Relaxed structures from a DFT study of these cases:
- a single W adatom on bare cubic TaN(100), distorted
- a 2-atom W cluster on bare cubic TaN(100), distorted
- a 3-atom W cluster on bare cubic TaN(100), distorted
- a 4-atom W cluster on bare cubic TaN(100), distorted
- a 5-atom W cluster on bare cubic TaN(100), distorted
- a 6-atom W cluster on bare cubic TaN(100), distorted

They can include metastable forms and reference structures, such as a clean host or a free molecule. Learned potentials proposed many of the starting structures, and made any amorphous part.

A slab (N48Ta48W4), relaxed in PBEsol with the first 32 atoms held:
100
Lattice="12.4087 0 0 0 12.4087 0 0 0 23.4" pbc="T T F"
N 0 0 2
N 3.102 0 2
N 6.204 0 2
N 9.307 0 2
Ta 1.551 1.551 2
Ta 4.653 1.551 2
Ta 7.755 1.551 2
Ta 10.858 1.551 2
N 0 3.102 2
N 3.102 3.102 2
N 6.204 3.102 2
N 9.307 3.102 2
Ta 1.551 4.653 2
Ta 4.653 4.653 2
Ta 7.755 4.653 2
Ta 10.858 4.653 2
N 0 6.204 2
N 3.102 6.204 2
N 6.204 6.204 2
N 9.307 6.204 2
Ta 1.551 7.755 2
Ta 4.653 7.755 2
Ta 7.755 7.755 2
Ta 10.858 7.755 2
N 0 9.306 2
N 3.102 9.306 2
N 6.204 9.306 2
N 9.307 9.306 2
Ta 1.551 10.858 2
Ta 4.653 10.858 2
Ta 7.755 10.858 2
Ta 10.858 10.858 2
N 10.837 1.407 4.04
Ta 2.939 0.011 4.134
N 4.625 1.406 4.103
N 7.756 1.732 4.144
Ta 12.275 3.121 4.092
Ta 9.435 3.152 4.105
N 1.527 4.507 4.127
N 7.729 4.503 4.134
N 4.656 4.845 4.114
N 4.634 7.59 4.122
N 10.82 7.604 4.079
N 1.559 7.92 4.097
N 7.773 7.937 4.11
Ta 3.263 9.296 4.119
Ta 12.252 9.324 4.139
N 1.562 10.684 4.081
N 7.742 10.698 4.125
N 4.653 11.03 4.1
Ta 9.139 12.403 4.123
Ta 6.345 0.013 4.199
N 1.54 1.693 4.183
Ta 3.208 3.123 4.166
Ta 6.077 3.132 4.188
N 10.845 4.822 4.178
Ta 0.102 6.191 4.21
Ta 2.963 6.204 4.208
Ta 6.325 6.231 4.21
Ta 9.138 6.195 4.161
Ta 6.082 9.304 4.196
Ta 9.46 9.341 4.155
N 10.83 11.01 4.213
Ta 0.092 12.39 4.253
Ta 4.643 1.584 6.187
Ta 10.832 1.606 6.157
N 0.031 3.131 6.24
Ta 4.661 4.642 6.204
Ta 1.559 7.667 6.192
Ta 4.705 7.743 6.21
Ta 7.713 7.711 6.204
Ta 10.867 7.824 6.17
Ta 1.625 10.831 6.232
Ta 4.744 10.822 6.184
Ta 7.55 1.543 6.314
N 9.236 3.184 6.258
Ta 1.632 4.71 6.275
Ta 7.647 4.732 6.291
Ta 7.693 10.832 6.264
N 9.317 12.37 6.253
N 3.143 0.012 6.389
N 3.049 3.052 6.412
Ta 10.862 4.885 6.353
N 0.012 9.297 6.41
N 3.145 9.267 6.423
N 9.342 9.361 6.363
Ta 1.364 1.298 6.463
N 0.02 6.268 6.547
N 9.275 6.266 6.497
Ta 11.187 11.102 6.486
N 6.124 12.391 6.534
N 6.168 3.126 6.551
N 3.146 6.215 6.561
N 6.225 9.274 6.587
N 6.164 6.218 6.653
N 0.6 11.867 7.583
W 9.337 0.391 8.206
W 9.567 2.863 8.214
W 12.042 3.157 8.198
W 11.798 0.687 8.474

A slab (N48Ta48W4, net moment 1.2 μB), relaxed in r2SCAN+rVV10 with the first 32 atoms held:
100
Lattice="12.4087 0 0 0 12.4087 0 0 0 23.4" pbc="T T F"
N 0 0 2
N 3.102 0 2
N 6.204 0 2
N 9.307 0 2
Ta 1.551 1.551 2
Ta 4.653 1.551 2
Ta 7.755 1.551 2
Ta 10.858 1.551 2
N 0 3.102 2
N 3.102 3.102 2
N 6.204 3.102 2
N 9.307 3.102 2
Ta 1.551 4.653 2
Ta 4.653 4.653 2
Ta 7.755 4.653 2
Ta 10.858 4.653 2
N 0 6.204 2
N 3.102 6.204 2
N 6.204 6.204 2
N 9.307 6.204 2
Ta 1.551 7.755 2
Ta 4.653 7.755 2
Ta 7.755 7.755 2
Ta 10.858 7.755 2
N 0 9.306 2
N 3.102 9.306 2
N 6.204 9.306 2
N 9.307 9.306 2
Ta 1.551 10.858 2
Ta 4.653 10.858 2
Ta 7.755 10.858 2
Ta 10.858 10.858 2
N 4.669 1.458 4.048
N 10.889 1.341 4.097
N 1.552 1.706 4.139
N 7.724 1.743 4.129
Ta 9.497 3.08 4.149
Ta 3.238 3.184 4.109
Ta 6.059 3.211 4.084
N 10.822 4.824 4.14
Ta 2.983 6.13 4.14
Ta 9.129 6.222 4.144
N 10.863 7.546 4.101
N 4.664 7.577 4.131
N 1.589 7.888 4.135
N 7.755 7.933 4.135
Ta 3.277 9.297 4.109
Ta 9.499 9.279 4.138
N 10.832 11.014 4.132
Ta 2.935 12.388 4.106
Ta 6.394 12.379 4.104
Ta 9.131 0.012 4.179
Ta 12.266 3.087 4.23
N 1.507 4.474 4.158
N 7.837 4.486 4.16
Ta 12.289 9.291 4.194
N 1.575 10.659 4.162
N 7.826 10.679 4.175
N 4.65 11.029 4.162
Ta 0.115 6.196 4.287
Ta 6.335 6.178 4.284
Ta 6.119 9.339 4.279
Ta 0.138 12.373 4.264
N 4.645 4.825 4.399
N 6.202 0.063 6.226
Ta 10.934 1.514 6.209
Ta 4.64 1.581 6.215
N 6.225 3.069 6.239
Ta 10.933 4.664 6.236
Ta 1.459 7.676 6.24
Ta 7.718 7.719 6.237
Ta 10.95 7.72 6.209
Ta 4.731 7.885 6.235
Ta 10.905 10.868 6.222
N 3.127 12.383 6.246
Ta 1.39 1.474 6.337
Ta 7.937 1.519 6.299
N 3.053 3.12 6.257
Ta 7.622 4.741 6.337
Ta 1.448 4.772 6.311
Ta 4.746 10.736 6.346
N 9.338 3.11 6.411
N 3.118 6.255 6.422
N 3.091 9.308 6.356
N 9.329 9.3 6.401
Ta 7.622 10.826 6.408
Ta 1.451 10.953 6.355
Ta 4.774 4.815 6.546
N 9.305 6.197 6.454
N 9.338 12.344 6.452
N 0.013 3.097 6.57
N 0.035 9.308 6.574
N 6.171 6.34 6.695
N 6.291 9.244 6.717
N 12.352 6.214 6.795
N 12.315 12.382 6.754
W 3.418 0.304 8.235
W 5.938 0.262 8.212
W 3.37 2.827 8.235
W 5.866 2.837 8.235

A slab (N48Ta48W4), relaxed in RPBE with the first 32 atoms held:
100
Lattice="12.4087 0 0 0 12.4087 0 0 0 23.4" pbc="T T F"
N 0 0 2
N 3.102 0 2
N 6.204 0 2
N 9.307 0 2
Ta 1.551 1.551 2
Ta 4.653 1.551 2
Ta 7.755 1.551 2
Ta 10.858 1.551 2
N 0 3.102 2
N 3.102 3.102 2
N 6.204 3.102 2
N 9.307 3.102 2
Ta 1.551 4.653 2
Ta 4.653 4.653 2
Ta 7.755 4.653 2
Ta 10.858 4.653 2
N 0 6.204 2
N 3.102 6.204 2
N 6.204 6.204 2
N 9.307 6.204 2
Ta 1.551 7.755 2
Ta 4.653 7.755 2
Ta 7.755 7.755 2
Ta 10.858 7.755 2
N 0 9.306 2
N 3.102 9.306 2
N 6.204 9.306 2
N 9.307 9.306 2
Ta 1.551 10.858 2
Ta 4.653 10.858 2
Ta 7.755 10.858 2
Ta 10.858 10.858 2
N 4.665 1.435 4.098
Ta 3.227 3.154 4.135
Ta 6.091 3.162 4.125
Ta 6.367 12.39 4.147
N 10.876 1.392 4.154
N 1.559 1.707 4.21
N 7.743 1.721 4.207
Ta 9.462 3.108 4.208
N 1.541 4.509 4.204
N 7.795 4.511 4.194
N 10.853 4.822 4.157
Ta 2.989 6.187 4.209
Ta 9.173 6.224 4.217
N 4.673 7.609 4.16
N 10.874 7.591 4.155
N 1.556 7.915 4.154
N 7.755 7.92 4.174
Ta 3.246 9.31 4.168
Ta 9.466 9.296 4.179
Ta 12.286 9.321 4.221
N 1.566 10.699 4.201
N 7.801 10.701 4.18
N 4.648 11.019 4.213
N 10.839 11.025 4.164
Ta 2.955 12.403 4.152
Ta 9.163 0.013 4.274
Ta 12.298 3.105 4.26
N 4.654 4.815 4.283
Ta 0.115 6.208 4.31
Ta 6.328 6.19 4.323
Ta 6.112 9.343 4.316
Ta 0.124 12.4 4.302
N 6.191 0.035 6.327
Ta 10.895 1.505 6.312
Ta 4.645 1.584 6.289
N 3.075 3.144 6.332
N 6.231 3.106 6.332
Ta 10.914 4.688 6.309
Ta 1.495 7.69 6.306
Ta 7.73 7.737 6.328
Ta 10.942 7.708 6.304
Ta 4.734 7.813 6.312
Ta 10.886 10.877 6.306
N 3.122 12.393 6.338
Ta 1.398 1.498 6.44
Ta 7.908 1.523 6.432
Ta 1.457 4.743 6.41
Ta 7.715 4.738 6.417
Ta 4.712 10.721 6.443
Ta 1.459 10.942 6.43
N 9.339 3.129 6.525
Ta 4.729 4.833 6.517
N 3.089 9.3 6.465
N 9.338 9.298 6.518
Ta 7.728 10.894 6.452
N 3.112 6.249 6.572
N 9.322 6.221 6.63
N 12.392 3.107 6.659
N 0.02 9.307 6.667
N 6.282 9.28 6.745
N 9.356 12.372 6.659
N 6.219 6.297 6.82
N 12.386 6.221 6.902
N 12.329 12.39 6.851
W 5.937 0.302 8.341
W 3.371 2.866 8.342
W 5.901 2.861 8.35
W 3.392 0.325 8.353

A slab (N48Ta48W4, net moment 0.3 μB), relaxed in r2SCAN+rVV10 with the first 32 atoms held:
100
Lattice="12.4087 0 0 0 12.4087 0 0 0 23.4" pbc="T T F"
N 0 0 2
N 3.102 0 2
N 6.204 0 2
N 9.307 0 2
Ta 1.551 1.551 2
Ta 4.653 1.551 2
Ta 7.755 1.551 2
Ta 10.858 1.551 2
N 0 3.102 2
N 3.102 3.102 2
N 6.204 3.102 2
N 9.307 3.102 2
Ta 1.551 4.653 2
Ta 4.653 4.653 2
Ta 7.755 4.653 2
Ta 10.858 4.653 2
N 0 6.204 2
N 3.102 6.204 2
N 6.204 6.204 2
N 9.307 6.204 2
Ta 1.551 7.755 2
Ta 4.653 7.755 2
Ta 7.755 7.755 2
Ta 10.858 7.755 2
N 0 9.306 2
N 3.102 9.306 2
N 6.204 9.306 2
N 9.307 9.306 2
Ta 1.551 10.858 2
Ta 4.653 10.858 2
Ta 7.755 10.858 2
Ta 10.858 10.858 2
Ta 6.39 0.003 4.137
N 4.67 1.35 4.122
N 10.883 1.363 4.126
N 1.509 1.719 4.123
N 7.721 1.744 4.141
Ta 6.013 3.107 4.13
Ta 12.222 3.101 4.147
N 7.704 4.45 4.11
N 1.515 4.468 4.104
N 4.639 4.822 4.136
N 10.89 4.832 4.128
Ta 6.384 6.194 4.147
Ta 9.14 6.151 4.143
N 4.638 7.575 4.137
N 10.842 7.567 4.09
N 1.55 7.944 4.145
N 7.778 7.901 4.098
Ta 6.021 9.286 4.097
Ta 9.473 9.318 4.146
N 1.55 10.668 4.116
N 7.743 10.679 4.121
N 10.862 11.06 4.143
Ta 0.185 12.398 4.138
Ta 9.162 0.015 4.235
Ta 3.205 3.083 4.222
Ta 0.18 6.215 4.158
Ta 2.968 6.204 4.207
Ta 12.249 9.306 4.213
N 4.683 11.028 4.16
Ta 2.977 12.396 4.215
Ta 9.403 3.118 4.252
Ta 3.241 9.314 4.266
Ta 1.634 1.58 6.223
Ta 4.556 1.635 6.218
Ta 7.842 1.558 6.224
Ta 10.772 1.621 6.227
Ta 1.612 4.619 6.204
Ta 10.819 4.551 6.237
N 6.119 6.148 6.206
Ta 1.577 7.792 6.23
N 6.204 9.338 6.245
Ta 10.896 10.85 6.21
Ta 1.606 10.855 6.216
Ta 4.491 4.53 6.306
Ta 7.852 4.579 6.337
Ta 10.875 7.839 6.277
Ta 4.539 10.768 6.315
Ta 7.848 10.977 6.289
N 0.022 0.025 6.423
N 6.214 0.025 6.355
N 6.191 3.083 6.38
N 0.012 6.191 6.396
N 9.394 6.182 6.369
Ta 4.482 7.852 6.351
Ta 7.914 7.91 6.371
N 9.381 9.425 6.406
N 12.407 3.077 6.464
N 3.078 6.208 6.53
N 9.376 0.014 6.631
N 0.012 9.332 6.566
N 3.131 12.403 6.587
N 9.297 3.082 6.733
N 2.988 9.33 6.71
N 3.033 3.075 6.799
W 6.243 6.319 8.214
W 6.544 8.771 8.369
W 8.662 6.675 8.457
W 7.189 7.376 10.298

A slab (N48Ta48W4), relaxed in RPBE with the first 32 atoms held:
100
Lattice="12.4087 0 0 0 12.4087 0 0 0 23.4" pbc="T T F"
N 0 0 2
N 3.102 0 2
N 6.204 0 2
N 9.307 0 2
Ta 1.551 1.551 2
Ta 4.653 1.551 2
Ta 7.755 1.551 2
Ta 10.858 1.551 2
N 0 3.102 2
N 3.102 3.102 2
N 6.204 3.102 2
N 9.307 3.102 2
Ta 1.551 4.653 2
Ta 4.653 4.653 2
Ta 7.755 4.653 2
Ta 10.858 4.653 2
N 0 6.204 2
N 3.102 6.204 2
N 6.204 6.204 2
N 9.307 6.204 2
Ta 1.551 7.755 2
Ta 4.653 7.755 2
Ta 7.755 7.755 2
Ta 10.858 7.755 2
N 0 9.306 2
N 3.102 9.306 2
N 6.204 9.306 2
N 9.307 9.306 2
Ta 1.551 10.858 2
Ta 4.653 10.858 2
Ta 7.755 10.858 2
Ta 10.858 10.858 2
N 7.728 1.729 4.149
N 7.761 10.695 4.149
Ta 0.148 0.013 4.2
Ta 9.166 0.02 4.247
N 4.673 1.374 4.157
N 10.862 1.4 4.179
N 1.544 1.703 4.161
Ta 3.207 3.092 4.235
Ta 6.047 3.119 4.211
N 1.548 4.505 4.159
N 7.733 4.477 4.15
N 4.646 4.822 4.173
N 10.861 4.805 4.172
Ta 0.13 6.211 4.229
Ta 2.991 6.218 4.245
Ta 6.367 6.201 4.183
Ta 9.153 6.175 4.167
N 4.655 7.606 4.182
N 10.844 7.592 4.158
N 1.543 7.927 4.168
N 7.767 7.912 4.153
Ta 6.047 9.306 4.16
Ta 9.459 9.319 4.18
N 1.548 10.706 4.17
N 4.668 11.021 4.205
N 10.849 11.052 4.152
Ta 6.364 12.399 4.203
Ta 9.408 3.114 4.303
Ta 12.284 3.106 4.256
Ta 3.221 9.32 4.297
Ta 12.276 9.316 4.257
Ta 2.99 12.404 4.262
Ta 1.599 1.587 6.323
Ta 4.578 1.611 6.299
Ta 7.826 1.571 6.292
Ta 10.84 1.594 6.327
Ta 1.566 4.599 6.305
N 6.149 6.167 6.283
Ta 1.571 7.788 6.311
Ta 1.581 10.843 6.321
Ta 10.92 10.833 6.274
Ta 4.504 4.548 6.392
Ta 10.886 4.549 6.351
Ta 7.844 4.556 6.43
N 9.378 6.168 6.406
Ta 10.912 7.802 6.385
Ta 4.506 7.851 6.447
N 6.184 9.34 6.37
Ta 4.537 10.82 6.373
Ta 7.796 10.949 6.371
N 6.192 0.028 6.479
N 6.191 3.079 6.515
Ta 7.903 7.892 6.474
N 9.391 9.402 6.453
N 0.018 0.016 6.582
N 0.013 6.191 6.554
N 3.065 6.197 6.602
N 3.1 0.009 6.707
N 9.35 0.005 6.672
N 0.014 3.071 6.723
N 0.014 9.319 6.726
N 9.337 3.063 6.803
N 3.013 9.335 6.825
N 3.057 3.078 6.904
W 6.247 6.27 8.341
W 6.595 8.733 8.548
W 8.712 6.618 8.565
W 7.246 7.281 10.453

A slab (N48Ta48W5), relaxed in PBEsol with the first 32 atoms held:
101
Lattice="12.4087 0 0 0 12.4087 0 0 0 23.4" pbc="T T F"
N 0 0 2
N 3.102 0 2
N 6.204 0 2
N 9.307 0 2
Ta 1.551 1.551 2
Ta 4.653 1.551 2
Ta 7.755 1.551 2
Ta 10.858 1.551 2
N 0 3.102 2
N 3.102 3.102 2
N 6.204 3.102 2
N 9.307 3.102 2
Ta 1.551 4.653 2
Ta 4.653 4.653 2
Ta 7.755 4.653 2
Ta 10.858 4.653 2
N 0 6.204 2
N 3.102 6.204 2
N 6.204 6.204 2
N 9.307 6.204 2
Ta 1.551 7.755 2
Ta 4.653 7.755 2
Ta 7.755 7.755 2
Ta 10.858 7.755 2
N 0 9.306 2
N 3.102 9.306 2
N 6.204 9.306 2
N 9.307 9.306 2
Ta 1.551 10.858 2
Ta 4.653 10.858 2
Ta 7.755 10.858 2
Ta 10.858 10.858 2
N 4.648 11.004 4.049
Ta 0.162 0.001 4.119
Ta 2.916 0.005 4.091
Ta 6.356 0.015 4.135
N 4.648 1.391 4.129
N 10.875 1.387 4.139
Ta 12.266 3.1 4.139
N 1.555 4.496 4.109
N 7.758 4.478 4.121
N 4.664 4.821 4.109
N 10.869 4.816 4.112
Ta 0.152 6.202 4.146
N 10.86 7.581 4.119
N 1.532 7.908 4.15
N 7.755 7.914 4.134
Ta 3.223 9.275 4.113
Ta 6.064 9.29 4.1
Ta 12.245 9.294 4.141
N 10.858 11.018 4.126
Ta 9.19 0.012 4.233
N 1.547 1.713 4.172
N 7.758 1.714 4.151
Ta 3.244 3.094 4.192
Ta 6.072 3.1 4.15
Ta 9.44 3.089 4.201
Ta 2.986 6.22 4.221
Ta 6.35 6.213 4.162
Ta 9.185 6.195 4.188
N 4.668 7.59 4.152
Ta 9.411 9.312 4.21
N 1.542 10.695 4.177
N 7.75 10.712 4.163
Ta 4.62 4.63 6.203
Ta 10.781 4.642 6.204
Ta 1.604 4.71 6.206
Ta 7.796 4.685 6.216
Ta 10.786 7.736 6.206
N 6.25 9.268 6.239
Ta 4.667 10.87 6.189
N 3.082 12.379 6.175
N 6.218 0.032 6.349
N 12.402 0.001 6.264
Ta 7.84 1.517 6.301
Ta 10.808 1.602 6.273
Ta 4.625 1.672 6.298
Ta 4.585 7.648 6.334
Ta 1.605 7.685 6.297
Ta 7.849 7.66 6.277
N 3.095 9.313 6.304
Ta 10.79 10.811 6.251
Ta 1.542 1.665 6.435
N 6.224 3.131 6.437
N 12.397 3.187 6.394
N 12.396 6.193 6.446
N 12.338 9.188 6.394
Ta 7.893 10.91 6.351
N 3.081 3.169 6.543
N 6.206 6.176 6.456
Ta 1.386 10.694 6.453
N 9.395 0.019 6.598
N 9.276 3.116 6.61
N 3.122 6.146 6.628
N 9.283 9.277 6.574
N 9.334 6.171 6.66
W 3.104 12.217 8.148
W 0.533 0.051 8.204
W 5.977 9.505 8.211
W 3.488 9.706 8.265
W 5.763 11.964 8.293

A slab (N48Ta48W5), relaxed in PBEsol with the first 32 atoms held:
101
Lattice="12.4087 0 0 0 12.4087 0 0 0 23.4" pbc="T T F"
N 0 0 2
N 3.102 0 2
N 6.204 0 2
N 9.307 0 2
Ta 1.551 1.551 2
Ta 4.653 1.551 2
Ta 7.755 1.551 2
Ta 10.858 1.551 2
N 0 3.102 2
N 3.102 3.102 2
N 6.204 3.102 2
N 9.307 3.102 2
Ta 1.551 4.653 2
Ta 4.653 4.653 2
Ta 7.755 4.653 2
Ta 10.858 4.653 2
N 0 6.204 2
N 3.102 6.204 2
N 6.204 6.204 2
N 9.307 6.204 2
Ta 1.551 7.755 2
Ta 4.653 7.755 2
Ta 7.755 7.755 2
Ta 10.858 7.755 2
N 0 9.306 2
N 3.102 9.306 2
N 6.204 9.306 2
N 9.307 9.306 2
Ta 1.551 10.858 2
Ta 4.653 10.858 2
Ta 7.755 10.858 2
Ta 10.858 10.858 2
N 4.65 1.384 4.131
N 10.858 1.387 4.133
N 1.551 1.684 4.064
N 7.751 1.706 4.117
Ta 3.237 3.116 4.116
Ta 12.272 3.118 4.115
N 1.551 4.509 4.107
N 7.752 4.483 4.115
N 4.649 4.816 4.134
N 10.856 4.814 4.134
Ta 0.153 6.193 4.145
Ta 2.942 6.197 4.14
N 4.653 7.587 4.108
N 10.849 7.584 4.106
N 1.55 7.92 4.1
N 7.763 7.91 4.112
N 7.763 10.678 4.118
N 4.658 11.007 4.135
N 10.847 11.012 4.13
Ta 0.14 12.38 4.102
Ta 2.959 12.375 4.105
Ta 6.062 3.101 4.211
Ta 9.445 3.102 4.212
Ta 6.341 6.194 4.161
Ta 9.162 6.193 4.153
Ta 3.229 9.317 4.188
Ta 6.082 9.295 4.2
Ta 9.442 9.296 4.195
Ta 12.282 9.32 4.205
N 1.549 10.696 4.207
Ta 6.336 12.394 4.167
Ta 9.165 12.395 4.162
Ta 1.554 1.563 6.224
Ta 7.754 1.572 6.211
Ta 7.748 4.644 6.203
Ta 1.527 7.771 6.202
Ta 4.697 7.811 6.2
Ta 7.726 7.791 6.203
Ta 10.856 7.801 6.198
Ta 7.732 10.823 6.213
N 3.123 12.359 6.25
Ta 4.778 1.604 6.314
Ta 10.726 1.603 6.314
N 0.081 3.187 6.264
N 3.023 3.191 6.266
Ta 4.731 4.541 6.325
Ta 10.778 4.529 6.329
Ta 4.75 10.772 6.276
Ta 10.808 10.773 6.273
N 12.385 12.373 6.255
N 3.162 6.24 6.358
N 12.337 6.221 6.378
Ta 1.526 10.663 6.408
N 6.203 6.201 6.49
N 9.298 6.208 6.453
N 3.128 9.272 6.526
N 6.22 12.407 6.487
N 9.287 12.393 6.459
N 6.294 3.103 6.574
N 9.209 3.105 6.57
N 9.281 9.285 6.58
N 12.376 9.258 6.594
Ta 1.552 4.883 6.713
N 6.238 9.288 6.66
W 0.308 0.198 8.212
W 2.803 0.189 8.205
W 0.178 2.802 8.248
W 2.916 2.794 8.25
W 1.55 4.597 9.21

A slab (N48Ta48W5), relaxed in PBEsol with the first 32 atoms held:
101
Lattice="12.4087 0 0 0 12.4087 0 0 0 23.4" pbc="T T F"
N 0 0 2
N 3.102 0 2
N 6.204 0 2
N 9.307 0 2
Ta 1.551 1.551 2
Ta 4.653 1.551 2
Ta 7.755 1.551 2
Ta 10.858 1.551 2
N 0 3.102 2
N 3.102 3.102 2
N 6.204 3.102 2
N 9.307 3.102 2
Ta 1.551 4.653 2
Ta 4.653 4.653 2
Ta 7.755 4.653 2
Ta 10.858 4.653 2
N 0 6.204 2
N 3.102 6.204 2
N 6.204 6.204 2
N 9.307 6.204 2
Ta 1.551 7.755 2
Ta 4.653 7.755 2
Ta 7.755 7.755 2
Ta 10.858 7.755 2
N 0 9.306 2
N 3.102 9.306 2
N 6.204 9.306 2
N 9.307 9.306 2
Ta 1.551 10.858 2
Ta 4.653 10.858 2
Ta 7.755 10.858 2
Ta 10.858 10.858 2
N 10.863 7.617 4.047
Ta 2.946 0.003 4.141
N 4.638 1.391 4.112
N 10.846 1.383 4.113
N 1.542 1.709 4.11
N 7.75 1.733 4.122
Ta 3.24 3.108 4.14
Ta 9.435 3.107 4.147
N 4.632 4.822 4.141
N 10.862 4.816 4.124
Ta 0.189 6.202 4.091
Ta 2.934 6.205 4.115
Ta 9.153 6.191 4.129
N 4.655 7.595 4.122
Ta 3.267 9.323 4.141
Ta 9.448 9.327 4.097
Ta 12.294 9.346 4.115
N 7.751 10.699 4.134
N 4.651 11.034 4.119
Ta 6.323 0.014 4.194
Ta 6.069 3.12 4.209
Ta 12.264 3.112 4.201
N 1.55 4.491 4.173
N 7.755 4.493 4.159
Ta 6.32 6.192 4.242
N 1.56 7.923 4.181
N 7.757 7.902 4.165
Ta 6.101 9.3 4.217
N 1.575 10.706 4.152
N 10.838 11.026 4.153
Ta 0.112 12.392 4.23
Ta 9.157 12.4 4.166
Ta 1.495 1.497 6.207
Ta 7.719 1.521 6.215
Ta 4.735 1.568 6.2
Ta 10.897 1.575 6.206
N 0.015 6.235 6.17
Ta 10.837 7.748 6.182
Ta 4.709 7.814 6.248
N 9.26 9.346 6.235
Ta 4.727 10.882 6.206
Ta 10.882 4.525 6.293
Ta 4.703 4.606 6.272
Ta 7.663 4.698 6.31
N 3.099 6.208 6.259
N 9.294 6.176 6.342
Ta 7.614 7.707 6.349
N 0.004 9.301 6.302
Ta 1.49 10.93 6.302
Ta 7.66 10.955 6.276
Ta 10.926 10.969 6.334
N 3.113 0.014 6.441
N 3.113 3.02 6.392
N 9.287 3.074 6.435
Ta 1.561 4.537 6.434
N 3.17 9.434 6.397
N 9.303 0.031 6.458
N 0.023 3.037 6.549
Ta 1.716 7.928 6.455
N 12.386 0.062 6.635
N 6.237 3.096 6.611
N 6.107 6.194 6.598
N 6.226 9.339 6.578
N 6.177 0.037 6.657
W 12.403 6.395 8.138
W 2.562 6.16 8.199
W 9.531 9.107 8.206
W 9.742 6.651 8.287
W 12.017 8.901 8.261

A slab (N48Ta48W5), relaxed in PBEsol with the first 32 atoms held:
101
Lattice="12.4087 0 0 0 12.4087 0 0 0 23.4" pbc="T T F"
N 0 0 2
N 3.102 0 2
N 6.204 0 2
N 9.307 0 2
Ta 1.551 1.551 2
Ta 4.653 1.551 2
Ta 7.755 1.551 2
Ta 10.858 1.551 2
N 0 3.102 2
N 3.102 3.102 2
N 6.204 3.102 2
N 9.307 3.102 2
Ta 1.551 4.653 2
Ta 4.653 4.653 2
Ta 7.755 4.653 2
Ta 10.858 4.653 2
N 0 6.204 2
N 3.102 6.204 2
N 6.204 6.204 2
N 9.307 6.204 2
Ta 1.551 7.755 2
Ta 4.653 7.755 2
Ta 7.755 7.755 2
Ta 10.858 7.755 2
N 0 9.306 2
N 3.102 9.306 2
N 6.204 9.306 2
N 9.307 9.306 2
Ta 1.551 10.858 2
Ta 4.653 10.858 2
Ta 7.755 10.858 2
Ta 10.858 10.858 2
N 4.66 1.383 4.141
N 10.853 1.386 4.141
N 1.55 1.706 4.107
N 7.751 1.699 4.062
Ta 6.042 3.117 4.132
Ta 9.464 3.111 4.13
N 1.554 4.479 4.114
N 7.755 4.494 4.142
N 4.636 4.826 4.143
N 10.857 4.82 4.148
Ta 9.161 6.193 4.149
N 4.634 7.577 4.113
N 10.86 7.573 4.112
N 1.554 7.918 4.102
N 7.764 7.918 4.101
N 1.554 10.675 4.117
N 4.642 11.006 4.133
N 10.863 11.01 4.133
Ta 6.355 12.373 4.122
Ta 9.153 12.378 4.125
Ta 3.254 3.105 4.19
Ta 12.265 3.105 4.206
Ta 0.132 6.189 4.179
Ta 2.951 6.193 4.154
Ta 6.332 6.191 4.19
Ta 3.248 9.297 4.174
Ta 6.075 9.312 4.202
Ta 9.452 9.31 4.165
Ta 12.281 9.294 4.207
N 7.766 10.669 4.152
Ta 0.118 12.4 4.18
Ta 2.969 12.395 4.165
Ta 7.76 1.514 6.24
Ta 1.546 1.567 6.198
N 6.228 3.087 6.24
N 9.292 3.111 6.237
Ta 1.532 4.666 6.198
Ta 7.713 7.725 6.192
Ta 1.507 7.773 6.191
Ta 4.676 7.782 6.199
Ta 10.899 7.795 6.199
Ta 1.527 10.854 6.2
N 6.148 12.403 6.239
N 9.361 12.37 6.242
Ta 4.512 1.59 6.35
Ta 11.013 1.593 6.344
Ta 4.637 4.596 6.324
Ta 10.926 4.594 6.319
Ta 7.729 4.794 6.341
Ta 4.657 10.788 6.298
Ta 10.931 10.776 6.289
N 9.334 6.238 6.414
Ta 7.714 10.737 6.372
N 3.03 3.136 6.512
N 3.091 6.213 6.46
N 6.146 6.232 6.508
N 12.401 6.206 6.54
N 3.087 9.287 6.518
N 9.308 9.262 6.454
N 0.03 12.4 6.503
N 3.068 12.385 6.453
N 0.084 3.121 6.571
N 6.201 9.246 6.558
N 0.036 9.29 6.625
W 6.436 0.237 8.24
W 9.089 0.239 8.236
W 6.448 2.851 8.243
W 9.068 2.852 8.239
W 7.77 1.512 9.954
